Relaxed structures from a DFT study of these cases:
- the reaction benzaldehyde → benzaldehyde* (bound by its C and its O) on amorphous Al2O3 with 7.2 OH per nm²
- the reaction O-H* + benzaldehyde → O-(benzaldehyde·H)* on amorphous Al2O3 with 7.2 OH per nm²
- benzaldehyde adsorbed on amorphous Al2O3 with 7.2 OH per nm²

They can include metastable forms and reference structures, such as a clean host or a free molecule. Learned potentials proposed many of the starting structures, and made any amorphous part.

A slab (Al36C7H20O62), relaxed in r2SCAN+rVV10 with the first 52 atoms held:
125
Lattice="10.3634 0 0 -0.0736 10.699 0 0 0 32.5" pbc="T T F"
H 0.559 4.656 6
H 9.607 0.713 6.198
H 5.632 10.403 6.731
O 0.467 5.129 6.828
O 9.748 10.666 6.761
H 9.216 6.821 7.071
O 5.081 10.394 7.52
H 5.85 3.325 7.611
H 1.074 0.032 7.696
O 8.667 6.339 7.703
O 9.895 2.857 7.856
O 7.309 9.059 7.923
O 7.394 1.112 8.008
O 5.21 2.731 8.013
O 2.407 3.369 8.13
Al 9.449 4.684 8.081
Al 1.776 5.05 8.104
O 2.843 6.349 8.106
Al 8.641 10.293 8.097
O 1.708 0.529 8.281
Al 1.059 2.227 8.485
Al 5.694 1.061 8.626
O 7.882 4.029 8.639
O 9.609 8.793 8.656
Al 8.473 2.212 8.85
Al 5.698 9.097 8.78
Al 8.071 7.672 8.858
O 3.776 9.044 9.201
Al 3.864 3.176 9.336
O 0.419 4.942 9.326
O 9.387 0.712 9.424
Al 3.141 7.388 9.432
O 4.031 1.361 9.509
O 6.329 7.542 9.528
Al 2.936 10.63 9.5
O 5.972 10.427 9.972
Al 6.879 4.149 10.114
O 0.801 2.328 10.245
O 5.134 4.168 10.174
Al 10.305 8.272 10.16
O 1.593 7.613 10.329
O 9.011 7.104 10.36
O 7.605 2.534 10.503
O 2.728 4.054 10.619
Al 0.226 0.58 10.739
O 4.096 6.629 10.674
Al 0.954 4.024 10.782
O 1.936 10.629 10.955
O 7.274 5.504 11.122
Al 5.875 6.843 11.183
O 9.971 9.604 11.252
Al 4.009 4.947 11.604
Al 5.898 10.119 11.643
Al 8.885 5.942 11.72
O 10.044 4.543 11.95
Al 8.032 1.815 12.081
Al 1.994 7.263 12.077
O 9.756 1.321 12.22
O 6.373 8.446 12.204
O 4.396 10.541 12.498
O 6.893 0.564 12.575
O 2.478 5.644 12.566
O 5.234 5.97 12.617
O 0.273 7.424 12.655
Al 2.561 10.391 12.681
O 4.524 3.549 12.751
Al 10.098 9.124 12.896
O 2.753 8.529 13.048
O 7.684 3.122 13.19
O 2.321 1.424 13.34
O 8.601 5.94 13.533
O 0.896 10.216 13.522
Al 0.42 1.195 13.714
Al 6.038 3.349 13.744
Al 3.511 2.588 13.837
Al 9.604 4.364 13.808
Al 7.069 8.48 13.889
Al 5.357 0.231 14.036
O 8.816 8.637 13.959
Al 2.262 5.348 14.308
Al 5.15 6.129 14.323
O 0.277 2.906 14.362
Al 9.96 7.017 14.429
O 5.106 1.915 14.505
O 0.541 5.483 14.521
H 1.222 3.259 14.646
O 2.62 3.728 14.8
O 6.628 9.99 14.786
O 6.036 4.692 14.885
O 3.504 6.552 14.872
O 6.482 7.148 14.856
Al 2.862 8.318 14.911
O 3.903 9.975 14.905
O 9.458 0.885 14.962
O 1.013 8.022 15.143
Al 7.6 5.636 15.34
O 8.652 4.132 15.375
Al 8.055 10.645 15.644
Al 9.195 2.501 15.836
O 8.948 6.797 15.944
H 3.921 10.01 15.879
H 0.907 8.208 16.085
H 8.669 7.646 16.346
O 7.629 1.569 16.363
H 6.744 1.916 16.492
O 3.002 8.568 16.691
O 8.473 9.439 16.824
O 7.013 5.486 17.216
H 3.27 7.808 17.207
O 10.074 2.553 17.335
H 0.611 2.878 17.316
H 9.062 9.705 17.531
H 8.737 4.549 17.706
C 7.745 4.898 18.021
H 5.531 5.738 19.332
C 7.349 4.597 19.379
H 9.08 3.36 19.649
C 6.163 5.095 19.933
C 8.188 3.758 20.122
C 5.83 4.763 21.232
C 7.839 3.421 21.421
H 4.92 5.147 21.676
H 8.474 2.764 22.002
C 6.667 3.927 21.973
H 6.397 3.668 22.99

A slab (Al36C7H20O62), relaxed in r2SCAN+rVV10 with the first 52 atoms held:
125
Lattice="10.3634 0 0 -0.0736 10.699 0 0 0 32.5" pbc="T T F"
H 0.559 4.656 6
H 9.607 0.713 6.198
H 5.632 10.403 6.731
O 0.467 5.129 6.828
O 9.748 10.666 6.761
H 9.216 6.821 7.071
O 5.081 10.394 7.52
H 5.85 3.325 7.611
H 1.074 0.032 7.696
O 8.667 6.339 7.703
O 9.895 2.857 7.856
O 7.309 9.059 7.923
O 7.394 1.112 8.008
O 5.21 2.731 8.013
O 2.407 3.369 8.13
Al 9.449 4.684 8.081
Al 1.776 5.05 8.104
O 2.843 6.349 8.106
Al 8.641 10.293 8.097
O 1.708 0.529 8.281
Al 1.059 2.227 8.485
Al 5.694 1.061 8.626
O 7.882 4.029 8.639
O 9.609 8.793 8.656
Al 8.473 2.212 8.85
Al 5.698 9.097 8.78
Al 8.071 7.672 8.858
O 3.776 9.044 9.201
Al 3.864 3.176 9.336
O 0.419 4.942 9.326
O 9.387 0.712 9.424
Al 3.141 7.388 9.432
O 4.031 1.361 9.509
O 6.329 7.542 9.528
Al 2.936 10.63 9.5
O 5.972 10.427 9.972
Al 6.879 4.149 10.114
O 0.801 2.328 10.245
O 5.134 4.168 10.174
Al 10.305 8.272 10.16
O 1.593 7.613 10.329
O 9.011 7.104 10.36
O 7.605 2.534 10.503
O 2.728 4.054 10.619
Al 0.226 0.58 10.739
O 4.096 6.629 10.674
Al 0.954 4.024 10.782
O 1.936 10.629 10.955
O 7.274 5.504 11.122
Al 5.875 6.843 11.183
O 9.971 9.604 11.252
Al 4.009 4.947 11.604
Al 5.904 10.122 11.645
Al 8.885 5.943 11.721
O 10.04 4.544 11.948
Al 8.043 1.816 12.079
Al 1.99 7.262 12.079
O 9.761 1.317 12.221
O 6.382 8.444 12.197
O 4.4 10.53 12.504
O 6.899 0.572 12.572
O 2.475 5.644 12.566
O 5.228 5.975 12.612
O 4.533 3.545 12.741
O 0.267 7.422 12.662
Al 2.564 10.387 12.683
Al 10.096 9.122 12.898
O 2.752 8.522 13.056
O 7.71 3.124 13.196
O 2.321 1.423 13.34
O 8.595 5.942 13.537
O 0.899 10.21 13.523
Al 0.428 1.191 13.715
Al 6.048 3.326 13.74
Al 3.514 2.591 13.828
Al 9.577 4.354 13.807
Al 7.067 8.465 13.882
Al 5.352 0.224 14.047
O 8.816 8.646 13.973
O 0.265 2.907 14.344
Al 2.253 5.346 14.305
Al 5.149 6.122 14.315
Al 9.954 7.009 14.443
O 5.098 1.909 14.492
O 0.531 5.474 14.525
H 1.187 3.257 14.649
O 2.638 3.736 14.8
O 6.624 9.971 14.772
O 6.041 4.685 14.854
O 3.503 6.544 14.882
O 6.477 7.141 14.856
Al 2.859 8.313 14.921
O 3.893 9.975 14.913
O 9.477 0.876 14.968
O 1.01 8.012 15.159
O 8.645 4.131 15.401
Al 7.596 5.635 15.353
Al 8.074 10.605 15.612
Al 9.185 2.49 15.842
H 3.907 10.017 15.886
O 8.928 6.785 15.957
H 0.906 8.188 16.103
O 7.624 1.524 16.293
H 8.654 7.63 16.372
O 3.001 8.568 16.704
H 6.837 1.772 16.78
O 8.466 9.418 16.822
H 4.37 4.567 16.999
O 6.793 5.423 17.171
H 3.325 7.829 17.219
O 10.113 2.538 17.309
H 2.627 2.825 17.29
H 0.147 3.385 17.516
H 9.029 9.694 17.546
C 4.558 3.695 17.612
C 3.592 2.718 17.773
C 6.921 4.407 17.858
C 5.825 3.522 18.192
H 7.928 4.083 18.177
C 3.879 1.57 18.511
H 3.127 0.795 18.606
C 6.104 2.368 18.945
C 5.131 1.396 19.103
H 7.099 2.232 19.357
H 5.346 0.494 19.661

A slab (Al36C7H20O62), relaxed in r2SCAN+rVV10 with the first 52 atoms held:
125
Lattice="10.3634 0 0 -0.0736 10.699 0 0 0 32.5" pbc="T T F"
H 0.559 4.656 6
H 9.607 0.713 6.198
H 5.632 10.403 6.731
O 0.467 5.129 6.828
O 9.748 10.666 6.761
H 9.216 6.821 7.071
O 5.081 10.394 7.52
H 5.85 3.325 7.611
H 1.074 0.032 7.696
O 8.667 6.339 7.703
O 9.895 2.857 7.856
O 7.309 9.059 7.923
O 7.394 1.112 8.008
O 5.21 2.731 8.013
O 2.407 3.369 8.13
Al 9.449 4.684 8.081
Al 1.776 5.05 8.104
O 2.843 6.349 8.106
Al 8.641 10.293 8.097
O 1.708 0.529 8.281
Al 1.059 2.227 8.485
Al 5.694 1.061 8.626
O 7.882 4.029 8.639
O 9.609 8.793 8.656
Al 8.473 2.212 8.85
Al 5.698 9.097 8.78
Al 8.071 7.672 8.858
O 3.776 9.044 9.201
Al 3.864 3.176 9.336
O 0.419 4.942 9.326
O 9.387 0.712 9.424
Al 3.141 7.388 9.432
O 4.031 1.361 9.509
O 6.329 7.542 9.528
Al 2.936 10.63 9.5
O 5.972 10.427 9.972
Al 6.879 4.149 10.114
O 0.801 2.328 10.245
O 5.134 4.168 10.174
Al 10.305 8.272 10.16
O 1.593 7.613 10.329
O 9.011 7.104 10.36
O 7.605 2.534 10.503
O 2.728 4.054 10.619
Al 0.226 0.58 10.739
O 4.096 6.629 10.674
Al 0.954 4.024 10.782
O 1.936 10.629 10.955
O 7.274 5.504 11.122
Al 5.875 6.843 11.183
O 9.971 9.604 11.252
Al 4.009 4.947 11.604
Al 5.892 10.122 11.643
Al 8.894 5.935 11.704
O 10.052 4.548 11.95
Al 8.022 1.815 12.084
Al 1.985 7.265 12.084
O 9.748 1.325 12.212
O 6.377 8.444 12.184
O 4.394 10.522 12.511
O 6.9 0.55 12.573
O 2.475 5.646 12.568
O 5.226 5.977 12.624
O 0.254 7.408 12.648
Al 2.555 10.395 12.688
O 4.518 3.561 12.751
Al 10.101 9.116 12.896
O 2.718 8.537 13.071
O 7.646 3.124 13.175
O 2.322 1.422 13.334
O 8.608 5.919 13.521
O 0.875 10.228 13.539
Al 0.403 1.212 13.713
Al 3.506 2.59 13.828
Al 6.018 3.335 13.759
Al 9.662 4.347 13.809
Al 7.062 8.491 13.862
O 8.814 8.623 13.964
Al 5.347 0.224 14.056
O 0.328 2.927 14.296
Al 2.272 5.351 14.309
Al 5.119 6.146 14.331
Al 9.946 7.02 14.45
O 5.084 1.912 14.482
O 0.552 5.508 14.538
H 1.24 3.251 14.64
O 2.674 3.752 14.82
O 6.488 7.142 14.808
O 6.626 9.973 14.776
O 9.42 0.935 14.94
O 6.04 4.71 14.894
O 3.473 6.589 14.877
O 3.897 9.975 14.929
Al 2.817 8.351 14.953
Al 7.627 5.616 15.125
O 0.936 8.06 15.169
O 8.644 4.115 15.345
Al 8.067 10.619 15.625
Al 9.077 2.485 15.91
O 8.865 6.724 15.939
H 0.631 8.659 15.862
H 3.867 10.134 15.889
H 8.601 7.577 16.344
O 7.596 1.469 16.389
O 2.954 8.65 16.708
O 8.598 9.379 16.74
H 6.783 1.598 16.923
O 10.067 2.538 17.319
H 2.422 8.128 17.308
H 0.21 3.332 17.483
H 3.406 4.954 17.478
O 5.206 1.546 17.585
H 3.495 2.608 17.611
H 4.465 7.205 17.605
H 8.873 9.669 17.612
C 4.598 2.6 17.695
C 4.458 5.055 17.723
C 5.048 6.309 17.793
C 5.227 3.902 17.902
C 6.411 6.408 18.056
H 6.876 7.387 18.091
C 6.591 4.011 18.194
C 7.181 5.262 18.266
H 7.185 3.121 18.365
H 8.241 5.347 18.473

A slab (Al36C7H20O62), relaxed in r2SCAN+rVV10 with the first 52 atoms held:
125
Lattice="10.3634 0 0 -0.0736 10.699 0 0 0 32.5" pbc="T T F"
H 0.559 4.656 6
H 9.607 0.713 6.198
H 5.632 10.403 6.731
O 0.467 5.129 6.828
O 9.748 10.666 6.761
H 9.216 6.821 7.071
O 5.081 10.394 7.52
H 5.85 3.325 7.611
H 1.074 0.032 7.696
O 8.667 6.339 7.703
O 9.895 2.857 7.856
O 7.309 9.059 7.923
O 7.394 1.112 8.008
O 5.21 2.731 8.013
O 2.407 3.369 8.13
Al 9.449 4.684 8.081
Al 1.776 5.05 8.104
O 2.843 6.349 8.106
Al 8.641 10.293 8.097
O 1.708 0.529 8.281
Al 1.059 2.227 8.485
Al 5.694 1.061 8.626
O 7.882 4.029 8.639
O 9.609 8.793 8.656
Al 8.473 2.212 8.85
Al 5.698 9.097 8.78
Al 8.071 7.672 8.858
O 3.776 9.044 9.201
Al 3.864 3.176 9.336
O 0.419 4.942 9.326
O 9.387 0.712 9.424
Al 3.141 7.388 9.432
O 4.031 1.361 9.509
O 6.329 7.542 9.528
Al 2.936 10.63 9.5
O 5.972 10.427 9.972
Al 6.879 4.149 10.114
O 0.801 2.328 10.245
O 5.134 4.168 10.174
Al 10.305 8.272 10.16
O 1.593 7.613 10.329
O 9.011 7.104 10.36
O 7.605 2.534 10.503
O 2.728 4.054 10.619
Al 0.226 0.58 10.739
O 4.096 6.629 10.674
Al 0.954 4.024 10.782
O 1.936 10.629 10.955
O 7.274 5.504 11.122
Al 5.875 6.843 11.183
O 9.971 9.604 11.252
Al 4.009 4.947 11.604
Al 5.888 10.126 11.643
Al 8.891 5.936 11.701
O 10.045 4.542 11.945
Al 8.024 1.816 12.084
Al 1.992 7.261 12.083
O 9.75 1.322 12.224
O 6.37 8.451 12.19
O 4.391 10.536 12.51
O 6.893 0.558 12.574
O 2.476 5.642 12.573
O 5.238 5.965 12.615
O 0.265 7.417 12.653
Al 2.553 10.393 12.686
O 4.521 3.554 12.761
Al 10.099 9.119 12.896
O 2.736 8.535 13.058
O 7.655 3.122 13.182
O 2.317 1.422 13.342
O 8.603 5.929 13.511
O 0.884 10.22 13.529
Al 0.41 1.197 13.726
Al 3.501 2.591 13.839
Al 6.024 3.336 13.766
Al 9.65 4.355 13.797
Al 7.066 8.503 13.866
O 8.815 8.624 13.958
Al 5.342 0.23 14.051
O 0.295 2.914 14.336
Al 2.264 5.356 14.328
Al 5.133 6.139 14.32
Al 9.96 7.022 14.443
O 5.086 1.913 14.511
O 0.539 5.495 14.513
H 1.222 3.252 14.663
O 2.642 3.741 14.814
O 6.49 7.148 14.805
O 6.624 9.992 14.78
O 6.05 4.71 14.899
O 3.499 6.573 14.854
Al 2.846 8.328 14.931
O 3.897 9.972 14.927
O 9.453 0.905 14.985
Al 7.635 5.633 15.127
O 0.979 8.03 15.152
O 8.651 4.142 15.343
Al 8.045 10.653 15.648
Al 9.172 2.525 15.867
O 8.874 6.752 15.934
H 3.892 10.056 15.895
H 0.834 8.316 16.062
O 7.607 1.569 16.328
H 8.592 7.606 16.321
H 6.798 1.909 16.712
O 2.989 8.566 16.693
O 8.437 9.417 16.809
H 2.723 7.805 17.22
O 10.128 2.594 17.299
H 0.158 3.443 17.508
O 2.27 5.672 17.519
H 4.543 7.004 17.553
H 8.973 9.657 17.566
H 2.659 3.704 17.74
C 3.036 4.745 17.706
C 5.121 6.12 17.798
C 4.487 4.88 17.905
H 6.979 7.177 17.902
C 6.493 6.211 17.983
C 5.235 3.741 18.218
H 4.725 2.786 18.314
C 7.238 5.071 18.285
C 6.605 3.836 18.418
H 8.311 5.142 18.418
H 7.194 2.965 18.683

A slab (Al36C7H20O62), relaxed in r2SCAN+rVV10 with the first 52 atoms held:
125
Lattice="10.3634 0 0 -0.0736 10.699 0 0 0 32.5" pbc="T T F"
H 0.559 4.656 6
H 9.607 0.713 6.198
H 5.632 10.403 6.731
O 0.467 5.129 6.828
O 9.748 10.666 6.761
H 9.216 6.821 7.071
O 5.081 10.394 7.52
H 5.85 3.325 7.611
H 1.074 0.032 7.696
O 8.667 6.339 7.703
O 9.895 2.857 7.856
O 7.309 9.059 7.923
O 7.394 1.112 8.008
O 5.21 2.731 8.013
O 2.407 3.369 8.13
Al 9.449 4.684 8.081
Al 1.776 5.05 8.104
O 2.843 6.349 8.106
Al 8.641 10.293 8.097
O 1.708 0.529 8.281
Al 1.059 2.227 8.485
Al 5.694 1.061 8.626
O 7.882 4.029 8.639
O 9.609 8.793 8.656
Al 8.473 2.212 8.85
Al 5.698 9.097 8.78
Al 8.071 7.672 8.858
O 3.776 9.044 9.201
Al 3.864 3.176 9.336
O 0.419 4.942 9.326
O 9.387 0.712 9.424
Al 3.141 7.388 9.432
O 4.031 1.361 9.509
O 6.329 7.542 9.528
Al 2.936 10.63 9.5
O 5.972 10.427 9.972
Al 6.879 4.149 10.114
O 0.801 2.328 10.245
O 5.134 4.168 10.174
Al 10.305 8.272 10.16
O 1.593 7.613 10.329
O 9.011 7.104 10.36
O 7.605 2.534 10.503
O 2.728 4.054 10.619
Al 0.226 0.58 10.739
O 4.096 6.629 10.674
Al 0.954 4.024 10.782
O 1.936 10.629 10.955
O 7.274 5.504 11.122
Al 5.875 6.843 11.183
O 9.971 9.604 11.252
Al 4.009 4.947 11.604
Al 5.897 10.123 11.641
Al 8.885 5.939 11.72
O 10.043 4.544 11.952
Al 8.032 1.822 12.086
Al 1.995 7.266 12.079
O 9.751 1.319 12.22
O 6.377 8.449 12.193
O 4.394 10.533 12.498
O 6.884 0.572 12.58
O 2.478 5.646 12.563
O 5.236 5.968 12.61
O 0.274 7.429 12.66
Al 2.557 10.395 12.687
O 4.53 3.554 12.756
Al 10.1 9.128 12.897
O 2.753 8.529 13.058
O 7.689 3.127 13.202
O 2.316 1.428 13.333
O 8.602 5.944 13.536
O 0.891 10.222 13.532
Al 0.409 1.201 13.72
Al 3.505 2.592 13.832
Al 6.039 3.341 13.762
Al 9.594 4.364 13.819
Al 7.071 8.48 13.871
Al 5.355 0.237 14.028
O 8.817 8.649 13.966
Al 2.261 5.341 14.302
Al 5.149 6.12 14.309
O 0.267 2.914 14.352
Al 9.962 7.017 14.43
O 5.093 1.913 14.503
O 0.543 5.491 14.523
H 1.201 3.257 14.656
O 2.625 3.73 14.798
O 6.473 7.154 14.836
O 6.61 9.977 14.779
O 6.037 4.694 14.895
O 3.504 6.547 14.865
Al 2.874 8.318 14.922
O 3.875 9.993 14.907
O 9.438 0.892 14.96
O 1.015 8.034 15.161
O 8.653 4.146 15.408
Al 7.603 5.633 15.366
Al 8.038 10.645 15.627
Al 9.181 2.508 15.87
O 8.945 6.809 15.942
H 3.859 10.134 15.866
H 0.8 8.407 16.023
O 7.606 1.558 16.33
H 8.68 7.66 16.344
H 6.784 1.885 16.694
O 3.105 8.536 16.699
O 8.427 9.437 16.828
H 5.97 7.48 17.06
O 6.899 5.692 17.205
H 2.826 7.79 17.231
O 10.131 2.446 17.306
H 0.328 3.193 17.515
H 8.963 9.73 17.568
C 6.221 6.609 17.681
H 4.625 8.419 18.715
C 5.713 6.593 19.035
C 4.877 7.644 19.432
H 6.684 4.762 19.592
C 6.032 5.56 19.925
C 4.356 7.656 20.717
H 3.701 8.459 21.03
C 5.514 5.584 21.206
C 4.677 6.629 21.599
H 5.754 4.793 21.905
H 4.27 6.639 22.604

A slab (Al36C7H20O62), relaxed in r2SCAN+rVV10 with the first 52 atoms held:
125
Lattice="10.3634 0 0 -0.0736 10.699 0 0 0 32.5" pbc="T T F"
H 0.559 4.656 6
H 9.607 0.713 6.198
H 5.632 10.403 6.731
O 0.467 5.129 6.828
O 9.748 10.666 6.761
H 9.216 6.821 7.071
O 5.081 10.394 7.52
H 5.85 3.325 7.611
H 1.074 0.032 7.696
O 8.667 6.339 7.703
O 9.895 2.857 7.856
O 7.309 9.059 7.923
O 7.394 1.112 8.008
O 5.21 2.731 8.013
O 2.407 3.369 8.13
Al 9.449 4.684 8.081
Al 1.776 5.05 8.104
O 2.843 6.349 8.106
Al 8.641 10.293 8.097
O 1.708 0.529 8.281
Al 1.059 2.227 8.485
Al 5.694 1.061 8.626
O 7.882 4.029 8.639
O 9.609 8.793 8.656
Al 8.473 2.212 8.85
Al 5.698 9.097 8.78
Al 8.071 7.672 8.858
O 3.776 9.044 9.201
Al 3.864 3.176 9.336
O 0.419 4.942 9.326
O 9.387 0.712 9.424
Al 3.141 7.388 9.432
O 4.031 1.361 9.509
O 6.329 7.542 9.528
Al 2.936 10.63 9.5
O 5.972 10.427 9.972
Al 6.879 4.149 10.114
O 0.801 2.328 10.245
O 5.134 4.168 10.174
Al 10.305 8.272 10.16
O 1.593 7.613 10.329
O 9.011 7.104 10.36
O 7.605 2.534 10.503
O 2.728 4.054 10.619
Al 0.226 0.58 10.739
O 4.096 6.629 10.674
Al 0.954 4.024 10.782
O 1.936 10.629 10.955
O 7.274 5.504 11.122
Al 5.875 6.843 11.183
O 9.971 9.604 11.252
Al 4.009 4.947 11.604
Al 5.889 10.12 11.641
Al 8.892 5.93 11.705
O 10.062 4.553 11.955
Al 8.01 1.815 12.088
Al 1.992 7.282 12.083
O 9.726 1.305 12.207
O 6.369 8.447 12.191
O 4.386 10.536 12.489
O 6.878 0.556 12.582
O 2.469 5.651 12.558
O 5.234 5.971 12.62
O 0.279 7.434 12.677
Al 2.55 10.385 12.701
O 4.499 3.593 12.787
Al 10.089 9.135 12.901
O 2.753 8.525 13.079
O 7.619 3.121 13.177
O 2.291 1.435 13.297
O 8.617 5.927 13.515
O 0.886 10.225 13.528
Al 0.371 1.209 13.721
Al 3.499 2.552 13.766
Al 6.015 3.34 13.791
Al 9.683 4.342 13.826
Al 7.061 8.503 13.871
Al 5.329 0.228 14.037
O 8.809 8.612 13.956
O 0.203 2.879 14.35
Al 2.246 5.408 14.289
Al 5.133 6.146 14.325
O 5.049 1.914 14.486
Al 9.951 7.044 14.461
O 0.545 5.51 14.553
H 1.585 3.336 14.773
O 2.556 3.71 14.759
O 6.489 7.145 14.81
O 6.582 9.977 14.782
O 6.033 4.714 14.919
O 3.491 6.555 14.867
O 3.783 10.058 14.889
O 9.446 0.816 14.978
Al 2.841 8.357 14.968
Al 7.643 5.628 15.107
O 0.99 8.022 15.192
O 8.644 4.159 15.367
Al 7.999 10.663 15.667
Al 9.24 2.507 15.766
H 3.649 10.46 15.771
O 8.848 6.761 15.951
O 7.594 1.62 16.234
H 0.94 8.14 16.152
H 8.543 7.612 16.332
H 6.816 1.968 16.676
O 2.923 8.404 16.742
O 8.341 9.424 16.838
H 2.262 2.059 17.237
O 10.212 2.483 17.211
H 3.328 9.114 17.238
O 3.864 0.811 17.255
C 3.345 1.909 17.421
H 2.474 4.421 17.381
H 8.978 9.631 17.524
C 3.511 4.357 17.694
C 4.101 3.097 17.823
H 10.196 3.267 17.759
H 3.805 6.486 17.768
C 4.254 5.509 17.921
C 5.432 2.993 18.247
C 5.587 5.393 18.306
H 5.852 2.005 18.409
C 6.172 4.138 18.487
H 6.172 6.29 18.478
H 7.203 4.06 18.813

A slab (Al36C7H20O62), relaxed in r2SCAN+rVV10 with the first 52 atoms held:
125
Lattice="10.3634 0 0 -0.0736 10.699 0 0 0 32.5" pbc="T T F"
H 0.559 4.656 6
H 9.607 0.713 6.198
H 5.632 10.403 6.731
O 0.467 5.129 6.828
O 9.748 10.666 6.761
H 9.216 6.821 7.071
O 5.081 10.394 7.52
H 5.85 3.325 7.611
H 1.074 0.032 7.696
O 8.667 6.339 7.703
O 9.895 2.857 7.856
O 7.309 9.059 7.923
O 7.394 1.112 8.008
O 5.21 2.731 8.013
O 2.407 3.369 8.13
Al 9.449 4.684 8.081
Al 1.776 5.05 8.104
O 2.843 6.349 8.106
Al 8.641 10.293 8.097
O 1.708 0.529 8.281
Al 1.059 2.227 8.485
Al 5.694 1.061 8.626
O 7.882 4.029 8.639
O 9.609 8.793 8.656
Al 8.473 2.212 8.85
Al 5.698 9.097 8.78
Al 8.071 7.672 8.858
O 3.776 9.044 9.201
Al 3.864 3.176 9.336
O 0.419 4.942 9.326
O 9.387 0.712 9.424
Al 3.141 7.388 9.432
O 4.031 1.361 9.509
O 6.329 7.542 9.528
Al 2.936 10.63 9.5
O 5.972 10.427 9.972
Al 6.879 4.149 10.114
O 0.801 2.328 10.245
O 5.134 4.168 10.174
Al 10.305 8.272 10.16
O 1.593 7.613 10.329
O 9.011 7.104 10.36
O 7.605 2.534 10.503
O 2.728 4.054 10.619
Al 0.226 0.58 10.739
O 4.096 6.629 10.674
Al 0.954 4.024 10.782
O 1.936 10.629 10.955
O 7.274 5.504 11.122
Al 5.875 6.843 11.183
O 9.971 9.604 11.252
Al 4.009 4.947 11.604
Al 5.911 10.107 11.64
Al 8.88 5.956 11.744
O 10.061 4.579 11.976
Al 8.021 1.818 12.086
Al 1.998 7.265 12.077
O 9.752 1.341 12.191
O 6.398 8.43 12.192
O 4.404 10.517 12.484
O 6.913 0.534 12.582
O 2.477 5.649 12.579
O 5.235 5.958 12.611
O 4.496 3.543 12.735
O 0.271 7.43 12.663
Al 2.564 10.391 12.674
Al 10.1 9.137 12.898
O 2.762 8.531 13.036
O 7.606 3.122 13.16
O 2.316 1.427 13.297
O 0.891 10.235 13.511
O 8.643 5.963 13.625
Al 0.422 1.222 13.676
Al 5.986 3.297 13.735
Al 3.49 2.581 13.822
Al 9.713 4.402 13.84
Al 7.083 8.451 13.877
Al 5.345 0.211 14.028
O 8.837 8.627 13.995
O 0.337 2.926 14.318
Al 2.298 5.357 14.327
Al 5.15 6.116 14.314
O 5.061 1.884 14.472
Al 10.012 7.065 14.454
O 0.582 5.541 14.589
H 1.277 3.248 14.66
O 9.39 0.927 14.838
O 2.645 3.737 14.8
O 6.526 7.089 14.797
O 6.61 9.946 14.779
O 5.963 4.635 14.896
O 3.526 6.568 14.874
Al 2.899 8.331 14.905
O 3.883 9.988 14.893
O 1.06 8.098 15.113
O 8.708 4.102 15.328
Al 7.513 5.465 15.288
Al 8.095 -0.001 15.563
Al 9.209 2.478 15.822
H 3.867 10.059 15.866
H 0.966 8.316 16.049
O 7.575 1.598 16.246
O 9.221 7.216 16.215
H 8.962 8.202 16.38
O 3.006 8.578 16.686
O 8.587 9.59 16.795
H 6.921 1.844 16.898
O 7.547 5.828 17.021
H 1.063 6.486 17.118
O 10.214 2.198 17.176
H 3.358 7.886 17.244
C 8.638 6.508 17.411
H 9.22 9.977 17.409
H 0.172 2.879 17.766
C 0.7 5.811 17.881
C 9.697 5.679 18.107
H 8.37 7.356 18.061
H 2.672 5.151 18.41
C 1.612 5.064 18.619
C 9.255 4.807 19.102
H 8.19 4.699 19.269
C 1.166 4.201 19.613
C 10.165 4.08 19.857
H 1.876 3.619 20.188
H 9.809 3.402 20.624
